Relaxed structures: P63mc MoN(10-10) on Pm-3m HoHg(100)

2 cells of MoN(10-10) on 5 of HoHg(100), with [1-21-3] along [012]; the film is strained by +2.7% and +0.9% in the plane and −1.4% along its normal. The learned potential PET-MAD placed the film on the substrate, for up to three pairs of terminations. DFT then relaxed up to 6 Å on each side of the interface, with the rest of the substrate held and the rest of the film rigid, and the same atoms of each slab alone.

The interface (20 Hg, 20 Ho, 48 Mo and 48 N atoms), relaxed in r2SCAN+rVV10:
136
Lattice="3.66 7.32 0 -7.32 3.66 0 0 0 43.2" pbc="T T F"
Hg -1.831 1.824 7.497
Hg -5.491 5.484 7.497
Hg -1.831 5.484 7.497
Hg 1.829 5.484 7.497
Hg -1.831 9.144 7.497
Ho -3.66 3.655 9.179
Ho 0 3.655 9.179
Ho -3.66 7.315 9.179
Ho 0 7.315 9.179
Ho -3.66 10.975 9.179
Hg -1.826 1.836 11.063
Hg -5.486 5.496 11.063
Hg -1.826 5.496 11.063
Hg 1.834 5.496 11.063
Hg -1.826 9.156 11.063
Ho 0 0 12.943
Ho -3.66 3.66 12.943
Ho 0 3.66 12.943
Ho -3.66 7.32 12.943
Ho 0 7.32 12.943
Hg -1.83 1.83 14.773
Hg -5.49 5.49 14.773
Hg -1.83 5.49 14.773
Hg 1.83 5.49 14.773
Hg -1.83 9.15 14.773
Ho -0.033 3.664 16.473
Ho -3.625 7.318 16.472
Ho 0.001 0.001 16.596
Ho -3.709 3.652 16.552
Ho 0.052 7.33 16.552
Hg -1.829 5.492 18.193
Hg 1.855 5.324 18.258
Hg -5.51 5.657 18.256
Hg -1.842 1.979 18.38
Hg -1.814 9.002 18.381
Ho -7.316 3.66 20.175
Ho -3.928 3.821 20.178
Ho 0.277 7.162 20.181
Ho 0.038 3.765 20.302
Ho -3.692 7.218 20.306
N -5.812 3.912 21.818
N -3.242 5.32 21.755
N -0.411 5.661 21.752
N 2.164 7.069 21.821
Mo 1.616 5.106 22.619
Mo -5.268 5.877 22.621
Mo -0.363 1.454 22.745
Mo -1.614 4.087 22.744
Mo -2.038 6.898 22.745
Mo -3.291 9.534 22.747
Mo -4.006 3.239 22.857
Mo 0.356 7.748 22.862
N 0.428 3.306 23.444
N -4.079 7.68 23.44
N -2.263 2.215 23.471
N -1.387 8.773 23.467
N -7.312 3.661 24.291
N -4.587 4.634 24.313
N -1.823 5.489 24.325
N 0.939 6.356 24.306
Mo -6.395 5.503 25.013
Mo 2.728 5.48 25.012
Mo -2.76 3.682 25.101
Mo -0.908 7.301 25.097
Mo -1.824 0.93 25.23
Mo -5.471 2.744 25.231
Mo 0.024 4.555 25.209
Mo -3.659 6.437 25.207
N -0.916 2.749 25.936
N -5.48 7.318 25.947
N -2.732 8.247 25.935
N 0.007 9.145 25.964
N -5.977 4.239 26.767
N -3.167 4.944 26.777
N -0.477 6.05 26.776
N 2.332 6.751 26.766
Mo -0.578 1.335 27.572
Mo -4.239 3.164 27.588
Mo -1.229 4.162 27.57
Mo 1.251 4.994 27.588
Mo -4.887 5.993 27.596
Mo -2.408 6.825 27.572
Mo 0.603 7.823 27.596
Mo -3.059 9.652 27.57
N -2.314 2.418 28.381
N 0.491 3.093 28.391
N -4.144 7.908 28.381
N -1.339 8.583 28.391
N 0.001 0.012 29.215
N -4.572 4.571 29.238
N -1.829 5.502 29.215
N 0.918 6.401 29.238
Mo -1.808 0.934 29.91
Mo -0.036 4.565 29.913
Mo -3.638 6.424 29.91
Mo -1.866 10.055 29.913
Mo 0.886 1.823 30.147
Mo -2.717 3.682 30.146
Mo -0.944 7.313 30.147
Mo -4.547 9.172 30.146
N -3.664 1.841 30.843
N 1.826 3.671 30.843
N -0.918 2.747 30.862
N -2.748 8.238 30.862
N -5.923 4.031 31.693
N -3.232 5.134 31.693
N -0.433 5.861 31.693
N 2.258 6.964 31.693
Mo -0.356 1.381 32.5
Mo -4.033 3.264 32.483
Mo -1.476 4.116 32.492
Mo 1.457 5.094 32.483
Mo -5.123 5.895 32.485
Mo -2.186 6.871 32.5
Mo 0.367 7.725 32.485
Mo -3.306 9.606 32.492
N -2.266 2.214 33.244
N 0.43 3.285 33.242
N -4.096 7.704 33.244
N -1.4 8.775 33.242
N -0.001 0.003 34.388
N -4.581 4.588 34.383
N -1.831 5.493 34.388
N 0.909 6.418 34.383
Mo 0.888 1.893 34.743
Mo -2.737 3.605 34.737
Mo -0.942 7.383 34.743
Mo -4.567 9.095 34.737
Mo -1.874 1.071 34.843
Mo 0.06 4.442 34.839
Mo -3.704 6.561 34.843
Mo -1.77 9.932 34.839
N -3.658 1.833 35.529
N -0.92 2.759 35.529
N 1.832 3.663 35.529
N -2.75 8.249 35.529

The strained slab of P63mc MoN(10-10) alone (48 Mo and 48 N atoms), relaxed in r2SCAN+rVV10:
96
Lattice="3.66 7.32 0 -7.32 3.66 0 0 0 26.88" pbc="T T F"
N -5.908 4.134 6.716
N -3.161 5.048 6.716
N -0.418 5.964 6.716
N 2.329 6.878 6.716
Mo -0.337 1.314 7.477
Mo -4.056 3.329 7.474
Mo -1.41 4.207 7.476
Mo 1.434 5.159 7.474
Mo -5.013 5.858 7.474
Mo -2.167 6.804 7.477
Mo 0.477 7.688 7.474
Mo -3.24 9.697 7.476
N -2.239 2.275 7.857
N 0.489 3.248 7.857
N -4.069 7.765 7.857
N -1.341 8.738 7.857
N -7.281 3.677 9.027
N -4.535 4.59 9.022
N -1.791 5.507 9.027
N 0.955 6.42 9.022
Mo -2.702 3.664 9.692
Mo -6.362 5.521 9.691
Mo -0.871 7.351 9.691
Mo -4.531 9.154 9.692
Mo -1.801 0.941 9.777
Mo -5.446 2.748 9.777
Mo 0.044 4.578 9.777
Mo -3.631 6.431 9.777
N -3.62 1.846 10.567
N -0.872 2.759 10.557
N -5.449 7.336 10.567
N -2.702 8.249 10.557
N -5.939 4.24 11.385
N -3.13 4.948 11.384
N -0.449 6.07 11.385
N 2.36 6.778 11.384
Mo -0.546 1.347 12.206
Mo -4.208 3.175 12.222
Mo -1.197 4.173 12.204
Mo 1.282 5.005 12.222
Mo -4.855 6.005 12.23
Mo -2.376 6.837 12.206
Mo 0.635 7.835 12.23
Mo -3.027 9.663 12.204
N -2.282 2.43 13.015
N 0.522 3.104 13.025
N -4.112 7.92 13.015
N -1.308 8.595 13.025
N -7.287 3.684 13.848
N -1.797 5.514 13.848
N -4.541 4.582 13.872
N 0.949 6.412 13.872
Mo -1.776 0.946 14.544
Mo -5.494 2.747 14.547
Mo -0.004 4.577 14.547
Mo -3.606 6.436 14.544
Mo 0.918 1.835 14.781
Mo -2.686 3.694 14.78
Mo -0.912 7.325 14.781
Mo -4.516 9.184 14.78
N -3.632 1.853 15.476
N -0.886 2.759 15.496
N -5.463 7.343 15.476
N -2.716 8.249 15.496
N -5.891 4.043 16.327
N -3.201 5.145 16.327
N -0.401 5.873 16.327
N 2.289 6.975 16.327
Mo -0.324 1.393 17.133
Mo -4.001 3.276 17.117
Mo -1.444 4.127 17.126
Mo 1.489 5.106 17.117
Mo -5.091 5.907 17.119
Mo -2.154 6.883 17.133
Mo 0.399 7.737 17.119
Mo -3.274 9.617 17.126
N -2.235 2.226 17.878
N 0.462 3.296 17.876
N -4.065 7.716 17.878
N -1.369 8.786 17.876
N -7.289 3.675 19.021
N -4.549 4.6 19.017
N -1.8 5.505 19.021
N 0.941 6.43 19.017
Mo 0.92 1.905 19.377
Mo -2.705 3.616 19.371
Mo -0.91 7.395 19.377
Mo -4.535 9.107 19.371
Mo -1.842 1.083 19.477
Mo 0.092 4.453 19.473
Mo -3.672 6.573 19.477
Mo -1.738 9.943 19.473
N -3.626 1.845 20.163
N -0.888 2.77 20.163
N -5.456 7.335 20.163
N -2.718 8.26 20.163

The interface (20 Hg, 20 Ho, 48 Mo and 48 N atoms), relaxed in r2SCAN+rVV10:
136
Lattice="3.66 7.32 0 -7.32 3.66 0 0 0 43.2" pbc="T T F"
Hg -1.831 1.824 7.497
Hg -5.491 5.484 7.497
Hg -1.831 5.484 7.497
Hg 1.829 5.484 7.497
Hg -1.831 9.144 7.497
Ho -3.66 3.655 9.18
Ho 0 3.655 9.18
Ho -3.66 7.315 9.18
Ho 0 7.315 9.18
Ho -3.66 10.975 9.18
Hg -1.826 1.836 11.063
Hg -5.486 5.496 11.063
Hg -1.826 5.496 11.063
Hg 1.834 5.496 11.063
Hg -1.826 9.156 11.063
Ho 0 0 12.943
Ho -3.66 3.66 12.943
Ho 0 3.66 12.943
Ho -3.66 7.32 12.943
Ho 0 7.32 12.943
Hg -1.83 1.83 14.773
Hg -5.49 5.49 14.773
Hg -1.83 5.49 14.773
Hg 1.83 5.49 14.773
Hg -1.83 9.15 14.773
Ho -7.287 3.65 16.504
Ho -0.028 7.332 16.494
Ho -3.605 3.672 16.583
Ho 0.004 3.66 16.605
Ho -3.713 7.311 16.579
Hg -1.825 9.152 18.241
Hg -1.79 1.662 18.312
Hg 1.799 5.66 18.307
Hg -5.498 5.338 18.436
Hg -1.814 5.637 18.4
Ho -3.403 3.509 20.22
Ho 0.004 3.663 20.21
Ho -3.904 7.471 20.218
Ho 0.056 7.43 20.369
Ho -3.705 10.87 20.397
N -3.224 8.92 21.818
N -0.404 9.347 21.821
N -1.484 3.394 21.863
N 1.5 3.924 21.872
Mo -2.086 1.453 22.709
Mo 2.074 5.865 22.668
Mo 0.386 2.233 22.793
Mo -5.715 3.195 22.808
Mo -0.385 5.083 22.81
Mo -1.611 7.739 22.772
Mo -3.288 4.093 22.887
Mo -4.041 6.891 22.913
N -0.416 0.352 23.429
N -5.052 5.091 23.485
N -2.269 5.886 23.517
N 0.424 6.946 23.45
N 0.045 3.617 24.344
N -2.711 2.772 24.371
N -4.562 8.35 24.375
N -1.771 9.093 24.383
Mo -0.947 1.798 25.103
Mo 0.876 5.494 25.11
Mo 0.15 8.253 25.143
Mo -4.613 3.64 25.169
Mo -1.702 4.628 25.198
Mo -5.373 6.43 25.192
Mo -2.781 7.319 25.193
Mo -3.522 10.128 25.165
N -6.386 4.678 25.975
N -3.607 5.398 25.993
N -0.903 6.509 25.978
N 1.902 7.239 25.971
N -4.103 2.288 26.8
N -1.351 3.171 26.814
N 1.378 4.136 26.797
N -3.188 8.701 26.835
Mo -2.313 1.359 27.507
Mo -5.915 3.218 27.504
Mo -0.425 5.048 27.504
Mo -4.143 6.849 27.507
Mo 0.495 2.306 27.74
Mo -3.221 4.107 27.741
Mo 2.269 5.937 27.741
Mo -1.335 7.796 27.74
N -0.447 0.456 28.414
N -5.022 5.034 28.438
N -2.277 5.947 28.414
N 0.468 6.864 28.438
N -2.7 2.632 29.264
N -0.013 3.787 29.268
N -4.53 8.122 29.264
N -1.843 9.277 29.268
Mo -0.761 1.871 30.058
Mo -4.419 3.702 30.084
Mo -1.94 4.534 30.06
Mo 1.071 5.532 30.084
Mo -5.602 6.362 30.076
Mo -2.591 7.361 30.058
Mo -0.112 8.193 30.076
Mo -3.77 10.024 30.06
N -6.355 4.469 30.889
N -3.676 5.604 30.886
N -0.865 6.299 30.889
N 1.814 7.434 30.886
N -4.098 2.29 31.734
N -1.352 3.203 31.723
N 1.392 4.12 31.734
N -3.182 8.693 31.723
Mo 0.47 2.292 32.5
Mo -3.174 4.11 32.503
Mo 2.317 5.94 32.503
Mo -1.36 7.782 32.5
Mo -2.28 1.417 32.588
Mo -5.92 3.153 32.593
Mo -0.43 4.983 32.593
Mo -4.11 6.907 32.588
N -0.439 0.457 33.28
N -5.013 5.029 33.277
N -2.269 5.947 33.28
N 0.477 6.859 33.277
N -2.736 2.782 34.383
N 0.03 3.63 34.39
N -4.566 8.272 34.383
N -1.8 9.12 34.39
Mo -0.924 1.709 34.822
Mo -4.65 3.741 34.825
Mo -1.783 4.701 34.83
Mo 0.84 5.571 34.825
Mo -5.369 6.326 34.82
Mo -2.754 7.199 34.822
Mo 0.121 8.156 34.82
Mo -3.613 10.191 34.83
N -6.401 4.623 35.562
N -3.627 5.447 35.564
N -0.911 6.453 35.562
N 1.863 7.277 35.564

The strained slab of P63mc MoN(10-10) alone (48 Mo and 48 N atoms), relaxed in r2SCAN+rVV10:
96
Lattice="3.66 7.32 0 -7.32 3.66 0 0 0 26.88" pbc="T T F"
N -4.081 2.294 6.719
N -1.338 3.215 6.719
N 1.409 4.124 6.719
N -3.167 8.704 6.719
Mo -2.27 1.449 7.487
Mo 0.436 2.408 7.453
Mo -5.889 3.147 7.488
Mo -3.136 4.007 7.452
Mo -0.397 4.977 7.488
Mo 2.354 5.839 7.453
Mo -4.1 6.94 7.487
Mo -1.393 7.898 7.453
N -0.422 0.461 7.877
N -5.001 5.046 7.858
N -2.252 5.951 7.878
N 0.489 6.877 7.857
N -2.713 2.801 9.031
N 0.054 3.629 9.032
N -4.543 8.291 9.031
N -1.775 9.119 9.032
Mo -0.917 1.807 9.733
Mo -4.585 3.672 9.727
Mo -1.744 4.62 9.737
Mo 0.905 5.502 9.727
Mo -5.395 6.417 9.728
Mo -2.747 7.296 9.733
Mo 0.096 8.247 9.729
Mo -3.575 10.11 9.737
N -6.388 4.675 10.569
N -3.595 5.415 10.57
N -0.898 6.505 10.569
N 1.895 7.245 10.57
N -4.084 2.297 11.379
N -1.336 3.207 11.41
N 1.406 4.127 11.379
N -3.166 8.697 11.41
Mo -2.289 1.366 12.106
Mo -5.891 3.225 12.103
Mo -0.401 5.055 12.103
Mo -4.119 6.856 12.106
Mo 0.52 2.312 12.339
Mo -3.197 4.114 12.34
Mo 2.293 5.944 12.34
Mo -1.31 7.803 12.339
N -0.422 0.463 13.013
N -4.997 5.041 13.037
N -2.252 5.953 13.013
N 0.493 6.871 13.037
N -2.675 2.639 13.863
N 0.012 3.794 13.868
N -4.505 8.129 13.863
N -1.818 9.284 13.868
Mo -0.737 1.877 14.657
Mo -4.395 3.708 14.683
Mo -1.916 4.541 14.659
Mo 1.095 5.538 14.683
Mo -5.577 6.369 14.675
Mo -2.567 7.367 14.657
Mo -0.087 8.199 14.675
Mo -3.746 10.031 14.659
N -6.33 4.476 15.488
N -3.651 5.611 15.485
N -0.84 6.306 15.488
N 1.839 7.441 15.485
N -4.074 2.297 16.333
N -1.328 3.21 16.322
N 1.416 4.127 16.333
N -3.158 8.7 16.322
Mo 0.494 2.298 17.099
Mo -3.149 4.117 17.102
Mo 2.341 5.947 17.102
Mo -1.336 7.788 17.099
Mo -2.255 1.424 17.187
Mo -5.895 3.159 17.192
Mo -0.405 4.989 17.192
Mo -4.085 6.914 17.187
N -0.415 0.464 17.879
N -4.989 5.036 17.876
N -2.245 5.954 17.879
N 0.502 6.866 17.876
N -2.712 2.788 18.983
N 0.054 3.637 18.989
N -4.542 8.278 18.983
N -1.776 9.127 18.989
Mo -0.9 1.716 19.421
Mo -4.626 3.748 19.424
Mo -1.758 4.708 19.429
Mo 0.864 5.578 19.424
Mo -5.345 6.333 19.419
Mo -2.73 7.206 19.421
Mo 0.146 8.163 19.419
Mo -3.588 10.198 19.429
N -6.377 4.63 20.162
N -3.603 5.454 20.163
N -0.887 6.46 20.162
N 1.887 7.284 20.163
